Relaxed point defects in Li2ZnSiTe4 (I-4)

Each is one defect in a periodic cell, named by the atoms that it adds and removes. Nearby atoms may have rearranged, and its site needn't be the most stable one. Unless it was free, the lattice is the bulk crystal's, which may come from another functional.

Si in place of one Li atom (Li11Si7Te24Zn6, charge +3), relaxed in r2SCAN+rVV10:
48
Lattice="-9.4979 3.166 -5.7455 -3.166 9.4979 5.7455 3.166 9.4979 -5.7455" pbc="T T T"
Li -6.363 15.828 -8.626
Li -6.328 9.53 -8.464
Zn -3.161 12.419 -8.443
Te -7.884 7.721 -7.128
Te -7.767 14.164 -7.129
Te -4.823 11.141 -6.946
Si -6.398 6.231 -5.8
Si 0.027 12.594 -5.654
Si -6.317 12.723 -5.674
Li -9.446 15.884 -5.746
Si -6.443 19.049 -5.61
Li -3.328 9.273 -5.407
Te -4.846 14.295 -4.368
Te -7.911 4.605 -4.311
Te 1.57 7.972 -4.322
Te -1.443 11.131 -4.296
Te -7.811 11.211 -4.336
Te -7.845 17.547 -4.204
Te -5.24 7.54 -4.001
Li -3.163 12.746 -2.952
Li -3.199 18.895 -2.987
Li -3.093 6.314 -2.949
Li -9.476 12.723 -2.861
Zn -6.281 15.889 -2.858
Zn -6.419 9.643 -2.825
Zn 0.024 9.642 -2.765
Te -4.459 4.425 -1.563
Te -1.63 8.04 -1.522
Te -8.255 8.277 -1.51
Te -4.625 10.987 -1.501
Te -1.605 14.411 -1.478
Te -1.527 1.584 -1.435
Te -11.179 11.061 -1.427
Te -7.952 14.393 -1.413
Te -4.695 17.353 -1.332
Li -6.375 6.345 -0.362
Si -3.143 9.496 -0.122
Si -3.085 15.871 -0.124
Li -0.02 6.354 -0.013
Li -6.215 12.748 0.014
Si -0.027 18.976 -0.016
Te -4.67 7.975 1.189
Te -1.654 10.937 1.31
Te -1.694 4.66 1.42
Te -8.065 11.052 1.385
Te -4.398 14.435 1.47
Zn -3.314 6.342 2.671
Zn -2.978 12.604 2.745

Si in place of one Zn atom (Li12Si7Te24Zn5, charge +2), relaxed in r2SCAN+rVV10:
48
Lattice="-9.4979 3.166 -5.7455 -3.166 9.4979 5.7455 3.166 9.4979 -5.7455" pbc="T T T"
Li -6.364 9.593 -8.612
Te -7.829 7.813 -7.218
Te -4.863 11.349 -7.17
Te -7.878 14.154 -7.231
Si -6.314 6.463 -5.763
Li -3.261 9.571 -5.791
Si -6.475 12.683 -5.779
Si -0.029 12.655 -5.742
Te -7.685 4.814 -4.467
Te 1.358 7.864 -4.386
Te -1.502 11.143 -4.363
Te -4.84 7.869 -4.313
Te -7.792 11.149 -4.302
Te -4.951 14.223 -4.308
Te -7.706 17.436 -4.262
Li -9.428 6.277 -2.961
Zn -6.306 3.238 -2.875
Zn -6.29 9.524 -2.865
Zn -0.082 9.505 -2.877
Si -6.319 15.814 -2.872
Zn 0.042 15.777 -2.877
Li -3.165 6.329 -2.84
Li -9.54 12.59 -2.849
Li -3.158 12.637 -2.837
Te -7.954 8.026 -1.462
Te -7.93 14.44 -1.465
Te -4.72 17.202 -1.451
Te -1.709 1.72 -1.427
Te -4.685 4.641 -1.387
Te -1.664 8.045 -1.402
Te -4.644 10.926 -1.393
Te -1.649 14.356 -1.417
Te -11.001 10.843 -1.328
Li -0.031 6.309 0.011
Li -6.262 6.423 0.01
Si -9.377 9.477 -0.004
Si -3.147 9.479 0.03
Li -6.267 12.599 0.032
Li -0.06 12.582 0.013
Si -3.166 15.719 0.031
Te -1.721 4.609 1.437
Te -4.56 7.979 1.48
Te -8.037 10.997 1.474
Te -1.723 10.97 1.481
Te -4.63 14.292 1.465
Li -6.305 9.481 2.834
Zn -3.177 12.622 2.902
Li -3.198 9.504 5.693

Zn in place of one Li atom (Li23Si12Te48Zn13, charge +1), relaxed in r2SCAN+rVV10:
96
Lattice="-6.332 6.332 -11.4909 -9.4979 -9.4979 -5.7455 -9.4979 9.4979 5.7455" pbc="T T T"
Te -14.143 -1.487 -15.795
Zn -15.822 -0.003 -14.357
Te -14.329 -4.6 -12.922
Te -20.673 1.717 -12.908
Te -14.346 1.684 -12.923
Si -15.775 -3.146 -11.472
Li -12.629 -0.026 -11.479
Si -15.879 3.143 -11.473
Si -9.504 3.154 -11.501
Te -10.932 -4.664 -10.074
Te -10.942 1.668 -10.065
Te -14.392 4.622 -10.086
Te -8.048 4.649 -10.077
Te -20.741 4.692 -10.069
Te -17.257 7.99 -10.075
Te -10.927 7.994 -10.062
Te -14.361 -1.646 -10.043
Te -17.293 1.645 -10.041
Zn -9.481 6.322 -8.662
Li -12.638 -3.169 -8.609
Zn -15.819 0.006 -8.585
Zn -9.496 0.005 -8.619
Li -19.014 3.183 -8.61
Li -12.644 3.174 -8.601
Li -6.332 3.157 -8.617
Zn -22.144 6.337 -8.57
Zn -15.825 6.319 -8.628
Li -18.977 9.497 -8.633
Li -12.667 9.492 -8.625
Te -11.135 -7.799 -7.195
Te -17.481 -1.446 -7.162
Te -11.155 -1.432 -7.166
Te -14.152 1.447 -7.156
Te -7.84 1.449 -7.166
Te -17.486 4.889 -7.17
Te -11.124 4.914 -7.167
Te -20.475 7.784 -7.172
Te -14.156 7.759 -7.186
Te -7.812 7.812 -7.175
Te -17.492 11.225 -7.179
Li -9.482 -3.133 -5.759
Li -15.823 9.494 -5.754
Li -15.843 15.799 -5.761
Si -18.989 -0.003 -5.745
Si -12.654 -0.001 -5.732
Si -6.332 0.013 -5.748
Li -22.149 3.159 -5.748
Li -15.826 3.166 -5.74
Li -9.496 3.17 -5.724
Si -18.978 6.332 -5.742
Si -12.654 6.335 -5.746
Li -9.533 9.517 -5.724
Si -12.676 12.67 -5.738
Te -11.177 -4.857 -4.306
Te -14.076 -1.532 -4.316
Te -7.788 -1.482 -4.32
Te -17.538 1.485 -4.32
Te -11.236 1.502 -4.292
Te -4.887 1.505 -4.319
Te -14.101 4.835 -4.326
Te -7.753 4.872 -4.326
Te -17.551 7.837 -4.316
Te -11.219 7.829 -4.314
Te -14.101 11.161 -4.314
Zn -6.346 -3.155 -2.92
Li -15.814 -0.02 -2.881
Li -9.498 0.016 -2.857
Li -3.181 -0.026 -2.88
Zn -18.982 3.161 -2.907
Zn -12.679 3.176 -2.855
Zn -6.307 3.185 -2.875
Li -15.819 6.341 -2.881
Li -9.496 6.337 -2.861
Zn -12.658 9.496 -2.869
Zn -12.668 -3.182 -2.829
Te -10.998 -1.737 -1.428
Te -4.698 -1.748 -1.424
Te -14.371 1.736 -1.404
Te -7.982 1.751 -1.434
Te -17.353 4.628 -1.44
Te -11.001 4.608 -1.423
Te -4.617 4.603 -1.4
Te -14.333 8.067 -1.422
Te -10.99 10.93 -1.429
Li -12.673 0.013 0
Li -6.347 -0.005 -0.007
Si -3.138 3.109 -0.014
Si -15.854 3.215 -0.007
Si -9.492 3.173 0.001
Li -12.662 6.34 -0.005
Li -6.321 6.321 0.01
Te -14.397 4.664 1.434
Te -8.052 4.665 1.431
Te -10.931 7.997 1.424
Zn -9.494 6.333 2.866
Te -7.83 7.775 4.315

Li in place of one Zn atom (Li25Si12Te48Zn11, charge -1), relaxed in r2SCAN+rVV10:
96
Lattice="-6.332 6.332 -11.4909 -9.4979 -9.4979 -5.7455 -9.4979 9.4979 5.7455" pbc="T T T"
Te -14.101 -1.513 -15.803
Li -15.829 -0.009 -14.351
Te -20.659 1.732 -12.943
Te -14.358 1.74 -12.909
Si -15.763 -3.2 -11.49
Li -18.958 0.03 -11.488
Li -12.713 -0.043 -11.479
Si -9.511 3.147 -11.483
Si -15.894 3.18 -11.494
Li -12.667 6.329 -11.471
Li -6.335 6.319 -11.487
Te -10.929 -4.685 -10.064
Te -14.376 -1.73 -10.063
Te -17.277 1.698 -10.075
Te -10.956 1.654 -10.06
Te -20.717 4.649 -10.075
Te -8.067 4.648 -10.064
Te -14.407 4.67 -10.087
Te -17.273 7.999 -10.063
Te -10.926 7.989 -10.051
Li -6.337 3.129 -8.651
Li -12.641 -3.166 -8.63
Li -15.827 -0.011 -8.623
Zn -9.516 -0.018 -8.616
Li -19.005 3.121 -8.625
Li -12.682 3.175 -8.609
Zn -22.161 6.301 -8.616
Zn -15.831 6.314 -8.626
Zn -9.468 6.34 -8.596
Li -19.001 9.488 -8.616
Li -12.667 9.487 -8.619
Te -11.17 -7.776 -7.16
Te -14.123 1.446 -7.175
Te -7.832 1.424 -7.183
Te -4.832 4.827 -7.22
Te -17.497 4.872 -7.178
Te -11.163 4.901 -7.179
Te -7.794 7.746 -7.156
Te -20.494 7.752 -7.18
Te -14.172 7.762 -7.176
Te -17.502 11.208 -7.162
Te -11.153 -1.437 -7.144
Li -15.861 -3.128 -5.771
Si -6.331 -0.012 -5.751
Li -15.805 3.109 -5.759
Li -9.498 3.162 -5.754
Si -18.993 6.313 -5.752
Si -12.66 12.651 -5.754
Si -12.666 -6.327 -5.735
Li -9.504 -3.173 -5.74
Si -12.65 0.059 -5.749
Si -12.665 6.331 -5.743
Li -15.836 9.479 -5.746
Te -11.226 -4.835 -4.301
Te -14.092 -1.476 -4.343
Te -7.77 -1.507 -4.322
Te -17.576 1.454 -4.321
Te -11.181 1.503 -4.286
Te -4.896 1.483 -4.313
Te -14.103 4.831 -4.314
Te -7.76 4.807 -4.344
Te -17.562 7.818 -4.319
Te -11.211 7.823 -4.327
Te -14.096 11.137 -4.337
Zn -6.354 -3.184 -2.859
Zn -12.668 -3.129 -2.888
Li -15.829 -0.016 -2.881
Li -9.463 0.015 -2.871
Zn -18.99 3.13 -2.883
Zn -12.653 3.16 -2.878
Zn -6.329 3.173 -2.873
Li -15.842 6.314 -2.875
Li -9.477 6.319 -2.877
Zn -12.653 9.481 -2.872
Li -3.19 -0.005 -2.838
Te -10.993 -1.681 -1.474
Te -4.684 -1.742 -1.412
Te -14.332 1.723 -1.433
Te -7.98 1.733 -1.406
Te -17.342 4.586 -1.423
Te -11.001 4.605 -1.423
Te -4.659 4.611 -1.423
Te -14.335 8.041 -1.435
Te -8.047 8.044 -1.425
Te -11.018 10.911 -1.4
Li -12.665 -0.004 -0.008
Si -15.832 3.154 0.003
Si -9.499 3.17 0.006
Li -12.67 6.322 0.009
Si -9.521 9.426 0.005
Li -12.667 12.647 0
Te -14.399 4.657 1.434
Te -8.058 4.661 1.437
Te -10.989 7.987 1.478
Zn -9.511 6.322 2.872
Te -7.837 7.758 4.318
